Relaxed point defects in SrAlGeH (P3m1)

Each is one defect in a periodic cell, named by the atoms that it adds and removes. Nearby atoms may have rearranged, and its site needn't be the most stable one. Unless it was free, the lattice is the bulk crystal's, which may come from another functional.

Ge in place of one Sr atom (Al12Ge13H12Sr11, charge -3, atomic moments summing to 0.4 μB), relaxed in r2SCAN:
48
Lattice="8.4792 0 -4.9875 -4.2396 7.3432 -4.9875 4.2396 7.3432 4.9875" pbc="T T T"
Al 4.247 4.999 -7.396
Al 2.186 8.542 -7.372
Al 6.386 8.607 -7.293
Ge 1.886 6.018 -7.151
H 4.314 4.924 -5.597
H 2.175 8.635 -5.603
H 6.4 8.652 -5.544
Sr 6.39 3.683 -5.063
Sr 2.144 3.687 -4.992
Sr 4.235 7.341 -5.04
Sr -0.021 7.363 -5.003
Sr 6.377 11.118 -4.935
Ge 7.586 14.104 -4.11
Ge 0.013 9.819 -2.873
Ge 4.245 2.433 -2.8
Ge 8.527 2.526 -2.773
Ge 2.181 6.137 -2.786
Ge 6.409 6.136 -2.805
Ge 4.245 9.766 -2.838
Ge 8.489 9.845 -2.843
Ge -1.993 6.149 -2.7
Al 2.05 1.191 -2.252
Al 0.09 4.915 -2.255
Al 4.291 4.896 -2.335
Al 8.551 4.959 -2.27
Al 2.115 8.6 -2.319
Al 6.419 8.592 -2.286
Al 10.653 8.593 -2.294
Al -0.034 12.31 -2.338
Al 4.034 12.167 -2.239
H -0.035 12.152 -0.689
H 2.139 1.233 -0.578
H 4.28 4.909 -0.604
H 2.104 8.631 -0.594
H 6.398 8.589 -0.569
H 10.5 8.714 -0.649
H 0.123 4.851 -0.529
H 8.551 5.01 -0.525
H 4.017 12.191 -0.524
Sr 6.395 3.673 -0.087
Sr 4.22 7.358 -0.07
Sr 2.143 3.622 -0.019
Sr -0.015 7.34 -0.041
Sr 8.614 7.343 0.11
Sr 1.979 11.091 0.053
Ge 6.31 6.123 2.03
Ge 2.106 6.173 2.052
Ge 4.255 9.845 2.08
